Relaxed crystal structures

SrLaAlZrO6 (R3), relaxed in r2SCAN:
{"group": "R3", "cell": {"a": 5.608, "c": 13.596}, "sites": [["Sr", "3a", 0, 0, 0.25], ["La", "3a", 0, 0, 0.7466], ["Zr", "3a", 0, 0, -0.0013], ["Al", "3a", 0, 0, 0.4998], ["O", "9b", 0.1117, 0.348, 0.0863], ["O", "9b", 0.8735, 0.651, 0.9142]]}

SrLaAlO4 (C2/m), relaxed in r2SCAN:
{"group": "C2/m", "cell": {"a": 13.115, "b": 3.768, "c": 7.535, "beta": 106.84}, "sites": [["Sr", "4i", 0.3566, 0, 0.1769], ["La", "4i", 0.3604, 0, 0.6819], ["Al", "2a", 0, 0, 0], ["Al", "2c", 0, 0, 0.5], ["O", "2b", 0, 0.5, 0], ["O", "2d", 0, 0.5, 0.5], ["O", "4i", 0.0017, 0, 0.7491], ["O", "4i", 0.1586, 0, 0.0938], ["O", "4i", 0.1639, 0, 0.5696]]}
